Relaxed structures from a DFT study of gaseous BMe2(OH); name: hydroxydimethylborane

They can include metastable forms and fragments. An ion may have rearranged or come apart. Learned potentials proposed many of the starting structures.

The neutral form of BMe2(OH) (1 B, 2 C, 7 H and 1 O atoms, singlet), relaxed in ωB97X-D3(BJ):
11
pbc="F F F"
B 0.089 0.375 -0.087
C 0.786 -0.56 -1.147
H 0.102 -1.331 -1.515
H 1.615 -1.095 -0.667
H 1.191 -0.008 -1.997
C -0.804 -0.207 1.082
H -1.069 0.521 1.856
H -1.739 -0.596 0.661
H -0.316 -1.059 1.566
O 0.288 1.724 -0.221
H -0.145 2.236 0.469

The cation of BMe2(OH) (1 B, 2 C, 7 H and 1 O atoms, charge +1, doublet), relaxed in ωB97X-D3(BJ):
11
pbc="F F F"
B 0.092 0.509 -0.048
C 0.8 -0.652 -1.02
H 0.328 -1.627 -1.052
H 1.81 -0.682 -0.599
H 0.713 -0.099 -1.965
C -0.86 -0.339 0.971
H -0.736 0.241 1.895
H -1.857 -0.235 0.531
H -0.605 -1.382 1.123
O 0.329 1.773 -0.191
H -0.013 2.493 0.354
